Relaxed structures from a DFT study of the aqueous equilibrium [VO2(OH)2]⁻ + C3H4O4 ⇌ [VO2(C3H2O4)(H2O)]⁻ + H2O; ligand, in any protonation state: malonate

They can include metastable forms and fragments. Learned potentials proposed many of the starting structures.

A dissolved species (3 C, 4 H, 7 O and 1 V atoms, charge -1, singlet), relaxed in B3LYP-D4 in a continuum of water:
15
pbc="F F F"
V -0.022 1.014 -0.988
O 0.904 0.141 0.503
C 0.567 -0.836 1.294
O 1.298 -1.221 2.206
C -0.767 -1.51 1.023
C -1.908 -0.563 0.694
O -1.64 0.45 -0.075
O -3.042 -0.769 1.127
H -1.043 -2.159 1.861
H -0.622 -2.145 0.13
O 2.049 1.237 -1.471
O -0.299 2.605 -1.007
O -0.301 0.371 -2.444
H 2.595 1.478 -0.703
H 2.23 1.908 -2.151

A dissolved species (3 C, 4 H, 7 O and 1 V atoms, charge -1, singlet), relaxed in B3LYP-D4 in a continuum of water:
15
pbc="F F F"
V -0.257 -0.084 2.623
O 1.567 -0.8 -2.712
C 0.522 -0.001 -2.849
O 0.165 0.38 -3.952
C -0.215 0.43 -1.593
C 0.266 -0.119 -0.265
O -0.432 0.269 0.753
O 1.247 -0.869 -0.178
H -0.182 1.532 -1.544
H -1.28 0.175 -1.715
O -1.502 0.903 3.483
O -0.457 -1.668 2.873
O 1.221 0.373 3.106
H 1.686 -1 -1.732
H -2.35 0.479 3.703

A dissolved species (3 C, 6 H, 8 O and 1 V atoms, charge -1, singlet), relaxed in B3LYP-D4 in a continuum of water:
18
pbc="F F F"
V -0.723 1.083 0.186
O -1.248 -0.584 1.021
C -0.526 -1.527 1.557
O -1.046 -2.524 2.061
C 0.981 -1.349 1.56
C 1.586 -0.907 0.23
O 0.968 0.01 -0.424
O 2.647 -1.42 -0.158
H 1.201 -0.542 2.282
H 1.464 -2.266 1.913
O -1.323 -0.181 -1.834
O -0.056 1.856 1.432
O -2.195 1.734 -0.037
O 0.12 2.32 -1.3
H -1.806 0.346 -2.489
H -0.504 -0.45 -2.28
H -0.465 2.489 -2.057
H 0.925 1.912 -1.665

A dissolved species (3 C, 2 H, 6 O and 1 V atoms, charge -1, singlet), relaxed in B3LYP-D4 in a continuum of water:
12
pbc="F F F"
V 1.719 0.294 0.8
O 0.953 -1.197 -0.033
C -0.224 -1.328 -0.615
O -0.595 -2.399 -1.071
C -1.082 -0.077 -0.735
C -1.09 0.906 0.427
O 0.055 1.112 1.05
O -2.106 1.505 0.746
H -0.674 0.483 -1.599
H -2.111 -0.361 -0.981
O 2.695 1.13 -0.173
O 2.461 -0.067 2.184

A dissolved species (3 C, 4 H, 7 O and 1 V atoms, charge -1, singlet), relaxed in B3LYP-D4 in a continuum of water:
15
pbc="F F F"
V 0.023 0.864 -1.127
O 0.92 -0.565 -0.123
C 0.537 -1.264 0.906
O 1.253 -2.129 1.413
C -0.831 -0.947 1.486
C -1.926 -0.719 0.459
O -1.613 -0.044 -0.609
O -3.066 -1.146 0.647
H -0.722 0.004 2.041
H -1.134 -1.723 2.197
O 2.099 1.211 -1.491
O -0.236 2.315 -0.471
O -0.246 0.901 -2.721
H 2.293 2.064 -1.917
H 2.649 1.179 -0.69

A dissolved species (3 C, 4 H, 7 O and 1 V atoms, charge -1, singlet), relaxed in B3LYP-D4 in a continuum of water:
15
pbc="F F F"
V 1.189 -1.341 -2.01
O -1.752 1.098 3.348
C -1.393 1.086 2.182
O -1.733 2.062 1.357
C -0.54 -0.046 1.634
C -0.166 -0.006 0.167
O -0.508 0.923 -0.576
O 0.545 -1.016 -0.23
H 0.389 -0.085 2.227
H -1.058 -0.997 1.841
O -0.057 -1.326 -3.041
O 1.886 -2.803 -1.981
O 2.421 -0.093 -2.432
H -1.347 1.859 0.449
H 2.123 0.685 -2.935

A dissolved species (3 C, 2 H, 6 O and 1 V atoms, charge -1, singlet), relaxed in B3LYP-D4 in a continuum of water:
12
pbc="F F F"
V 1.184 1.487 -0.297
O 0.121 0.467 -1.449
C -0.712 -0.522 -1.187
O -1.288 -1.123 -2.081
C -0.962 -0.853 0.277
C 0.205 -0.766 1.25
O 0.309 -1.544 2.186
O 1.076 0.208 1.065
H -1.702 -0.109 0.629
H -1.427 -1.842 0.353
O 2.685 1.702 -0.844
O 0.511 2.896 0.099

A dissolved species with 12 outer waters (3 C, 28 H, 19 O and 1 V atoms, charge -1, singlet), relaxed in B3LYP-D4 in a continuum of water:
51
pbc="F F F"
V 1.476 0.165 2.626
O 3.375 -0.447 -2.664
C 2.497 0.545 -2.718
O 2 0.882 -3.78
C 2.155 1.249 -1.421
C 2.433 0.484 -0.144
O 1.767 0.906 0.889
O 3.245 -0.444 -0.105
H 2.763 2.171 -1.384
H 1.108 1.572 -1.455
O -0.171 0.632 3.131
O 1.623 -1.458 2.487
O 2.563 0.744 3.666
H 3.587 -0.628 -1.696
H -0.931 0.083 2.754
O -1.804 2.413 -1.067
H -1.379 1.844 -1.751
H -1.076 2.731 -0.48
O -0.322 -1.706 -1.951
H -0.248 -1.93 -0.997
H 0.441 -2.143 -2.392
O -0.949 3.261 3.201
H -0.715 2.305 3.272
H -1.918 3.283 3.204
O -3.439 0.731 0.27
H -4.106 1.277 0.712
H -2.843 1.376 -0.201
O -0.289 -2.442 0.738
H 0.455 -2.19 1.335
H -0.386 -3.402 0.833
O -0.863 0.706 -3.03
H -0.665 -0.169 -2.601
H -0.028 0.963 -3.459
O 3.89 -2.82 3.33
H 3.079 -2.356 3.021
H 3.887 -3.66 2.848
O -2.096 -0.813 2.046
H -1.558 -1.452 1.521
H -2.579 -0.249 1.386
O 1.864 -2.874 -3.244
H 2.501 -2.137 -3.226
H 1.684 -3.021 -4.186
O 0.167 3.324 0.652
H 0.753 2.549 0.74
H -0.266 3.395 1.535
O -3.176 0.803 -4.529
H -3.742 1.415 -4.036
H -2.341 0.762 -4.004
O -3.79 -2.047 3.838
H -4.431 -2.552 3.317
H -3.201 -1.626 3.168

A dissolved species with 12 outer waters (3 C, 28 H, 19 O and 1 V atoms, charge -1, singlet), relaxed in B3LYP-D4 in a continuum of water:
51
pbc="F F F"
V 0.41 0.538 2.51
O 2.038 0.46 -2.945
C 0.835 1.007 -2.959
O 0.281 1.269 -4.018
C 0.17 1.294 -1.63
C 0.895 0.861 -0.377
O 0.239 1.099 0.713
O 2.01 0.327 -0.408
H -0.023 2.377 -1.568
H -0.825 0.824 -1.637
O -0.839 1.394 3.419
O 0.168 -1.091 2.503
O 1.88 0.895 3.09
H 2.302 0.309 -1.979
H -1.779 1.033 3.306
O -3.01 2.659 -1.118
H -3.051 1.769 -0.699
H -2.75 2.505 -2.054
O -2.308 2.358 -3.811
H -2.907 1.754 -4.274
H -1.415 1.96 -3.92
O -3.232 0.347 3.01
H -2.999 -0.579 3.258
H -3.295 0.33 2.026
O 1.953 -2.381 -3.548
H 2.026 -1.409 -3.56
H 1.419 -2.598 -4.328
O -2.155 -2.122 3.702
H -1.299 -1.854 3.3
H -2.456 -2.87 3.165
O -3.26 0.223 0.209
H -4.099 -0.165 -0.082
H -2.586 -0.499 0.092
O -1.163 4.139 0.272
H -1.826 3.612 -0.242
H -1.549 5.025 0.331
O 0.583 -2.962 -1.175
H 1.08 -2.727 -1.991
H 1.216 -2.885 -0.428
O 5.337 0.289 0.206
H 4.848 -0.131 0.957
H 6.27 0.238 0.463
O 2.033 -2.693 1.236
H 1.339 -2.2 1.735
H 2.086 -3.56 1.667
O 3.94 -0.883 2.273
H 3.374 -1.583 1.879
H 3.291 -0.229 2.608
O -1.462 -1.782 0.22
H -0.942 -1.566 1.018
H -0.792 -2.124 -0.418

A dissolved species with 12 outer waters (3 C, 28 H, 19 O and 1 V atoms, charge -1, singlet), relaxed in B3LYP-D4 in a continuum of water:
51
pbc="F F F"
V -0.435 0.198 -0.452
O 0.814 -0.7 0.793
C 0.829 -1.863 1.342
O 1.698 -2.182 2.171
C -0.239 -2.854 0.931
C -1.624 -2.25 0.807
O -1.733 -1.062 0.33
O -2.621 -2.911 1.147
H -0.254 -3.714 1.608
H 0.035 -3.216 -0.077
O 1.352 1.07 -0.914
O -1.205 1.551 -0.028
O -0.752 -0.16 -1.999
H 1.971 1.293 -0.134
H 1.316 1.902 -1.468
O 1.453 3.997 1.76
H 0.84 4.125 0.992
H 1.951 4.826 1.828
O -0.284 4.164 -0.369
H -0.741 3.31 -0.216
H 0.267 3.98 -1.159
O 3.267 -0.055 2.967
H 4.184 -0.363 3.027
H 2.747 -0.844 2.679
O 2.941 1.821 0.978
H 3.048 1.173 1.716
H 2.457 2.598 1.35
O 1.728 -4.689 3.382
H 1.723 -3.803 2.953
H 2.578 -4.733 3.843
O -2.401 -5.394 2.382
H -3.312 -5.706 2.484
H -2.485 -4.522 1.934
O 1.394 3.276 -2.428
H 2.286 3.657 -2.423
H 1.286 2.844 -3.322
O -1.629 1.377 -4.096
H -2.019 2.192 -3.745
H -1.41 0.84 -3.299
O 1.061 1.824 -4.665
H 1.49 1.03 -4.271
H 0.093 1.661 -4.564
O 2.283 -0.286 -3.247
H 2.061 0.065 -2.359
H 3.25 -0.244 -3.296
O -5.066 -1.692 0.832
H -4.188 -2.137 0.915
H -5.369 -1.903 -0.064
O -4.535 1.024 1.064
H -5.351 1.421 1.401
H -4.745 0.064 0.977

A dissolved species with 12 outer waters (3 C, 28 H, 19 O and 1 V atoms, charge -1, singlet), relaxed in B3LYP-D4 in a continuum of water:
51
pbc="F F F"
V -0.994 -0.154 -0.941
O -0.637 -1.162 0.698
C -1.137 -2.227 1.238
O -0.921 -2.523 2.419
C -1.98 -3.122 0.358
C -2.966 -2.388 -0.531
O -2.583 -1.256 -1.04
O -4.072 -2.87 -0.778
H -2.5 -3.876 0.958
H -1.282 -3.638 -0.327
O 0.89 0.476 -0.444
O -1.717 1.3 -0.773
O -0.52 -0.378 -2.473
H 1.088 0.55 0.522
H 1.149 1.348 -0.861
O -0.173 -0.339 3.96
H -0.945 0.266 3.868
H -0.423 -1.145 3.45
O 2.505 -2.662 -1.261
H 2.502 -2.289 -0.352
H 2.526 -1.895 -1.879
O 2.214 -0.76 -3.256
H 1.277 -0.569 -3.056
H 2.665 0.116 -3.239
O -0.602 2.67 1.555
H 0.182 2.114 1.735
H -0.989 2.28 0.746
O -3.904 0.926 1.201
H -3.406 1.086 2.03
H -3.237 1.062 0.504
O 1.491 0.704 2.17
H 0.913 0.343 2.906
H 2.208 1.206 2.584
O 2.576 -1.848 1.42
H 2.257 -0.959 1.684
H 3.481 -1.901 1.762
O -0.958 3.268 -2.546
H -1.368 2.605 -1.944
H -1.365 4.114 -2.306
O -2.21 1.481 3.405
H -1.645 2.024 2.796
H -2.524 2.091 4.089
O 1.51 2.802 -1.567
H 1.747 3.479 -0.916
H 0.64 3.088 -1.956
O 0.093 -3.39 -2.465
H -0.271 -2.5 -2.608
H 0.92 -3.214 -1.959
O 3.432 1.737 -3.222
H 2.796 2.206 -2.631
H 4.267 1.723 -2.73

A dissolved species with 12 outer waters (3 C, 30 H, 20 O and 1 V atoms, charge -1, singlet), relaxed in B3LYP-D4 in a continuum of water:
54
pbc="F F F"
V 0.803 0.928 0.673
O -0.007 -0.516 1.688
C 0.469 -1.471 2.416
O -0.277 -2.181 3.103
C 1.968 -1.687 2.439
C 2.688 -1.438 1.126
O 2.335 -0.442 0.416
O 3.629 -2.195 0.795
H 2.373 -0.949 3.156
H 2.195 -2.686 2.827
O 0.193 -0.594 -1.238
O 1.494 1.776 1.842
O -0.646 1.661 0.381
O 1.747 1.787 -0.921
H -0.458 -0.201 -1.864
H 1.023 -0.637 -1.758
H 1.099 2.27 -1.531
H 2.208 1.128 -1.51
O -3.05 0.939 -0.74
H -3.365 0.098 -0.323
H -2.197 1.15 -0.293
O -1.551 0.71 -2.956
H -1.942 0.312 -3.747
H -2.27 0.756 -2.273
O 4.672 -1.668 -1.665
H 4.337 -1.85 -0.748
H 5.49 -1.164 -1.54
O -2.859 -1.012 2.981
H -2.66 -0.049 2.913
H -1.977 -1.444 3.035
O -0.18 -3.144 -0.246
H -0.14 -3.73 -1.015
H -0.078 -2.238 -0.619
O 2.631 -0.14 -2.566
H 2.73 0.044 -3.511
H 3.421 -0.682 -2.296
O 4.445 -4.363 2.285
H 5.211 -4.707 1.803
H 4.147 -3.584 1.757
O -1.427 4.176 -0.495
H -1.143 3.365 -0.02
H -2.392 4.034 -0.631
O -3.781 -1.413 0.45
H -4.738 -1.552 0.512
H -3.473 -1.316 1.39
O -2.318 1.727 2.663
H -1.723 1.772 1.884
H -3.121 2.19 2.382
O 0.036 2.968 -2.533
H -0.522 3.502 -1.918
H -0.542 2.216 -2.796
O -4.125 3.447 -0.762
H -4.515 3.603 -1.635
H -3.864 2.493 -0.763

A dissolved species with 12 outer waters (3 C, 30 H, 20 O and 1 V atoms, charge -1, singlet), relaxed in B3LYP-D4 in a continuum of water:
54
pbc="F F F"
V 0.252 1.127 0.562
O -0.453 -0.288 1.695
C 0.106 -1.279 2.311
O -0.561 -2.046 3.019
C 1.602 -1.462 2.171
C 2.146 -1.254 0.767
O 1.62 -0.344 0.046
O 3.102 -1.957 0.375
H 2.072 -0.685 2.801
H 1.903 -2.44 2.561
O -0.8 -0.149 -1.157
O 1.234 1.86 1.626
O -1.145 1.98 0.545
O 1.017 2.055 -1.073
H -1.074 0.48 -1.857
H -0.173 -0.761 -1.613
H 0.415 2.088 -1.861
H 1.952 1.807 -1.368
O 3.99 1.595 1.067
H 4.43 2.392 1.401
H 3.052 1.69 1.339
O 0.745 1.447 4.388
H 0.92 1.62 3.441
H 1.197 2.167 4.852
O 3.475 -1.241 -2.195
H 4.192 -1.728 -2.628
H 3.453 -1.554 -1.248
O -2.578 -2.077 -0.278
H -2.841 -1.911 0.661
H -2.031 -1.302 -0.543
O 3.508 1.503 -1.668
H 3.565 0.551 -1.916
H 3.81 1.536 -0.729
O 0.825 -1.918 -2.495
H 1.788 -1.695 -2.513
H 0.583 -2.144 -3.405
O -0.96 2.021 -2.894
H -1.633 2.623 -2.485
H -0.954 2.201 -3.845
O -3.485 1.172 1.859
H -4.205 1.315 1.227
H -2.675 1.453 1.378
O -3.259 -1.575 2.352
H -2.346 -1.712 2.694
H -3.34 -0.6 2.242
O -4.846 -2.103 -1.825
H -4.032 -2.07 -1.262
H -5.245 -1.226 -1.73
O -2.673 3.364 -1.278
H -2.511 4.312 -1.158
H -2.189 2.927 -0.539
O -0.16 -3.567 -0.4
H -1.035 -3.139 -0.288
H 0.251 -3.057 -1.129
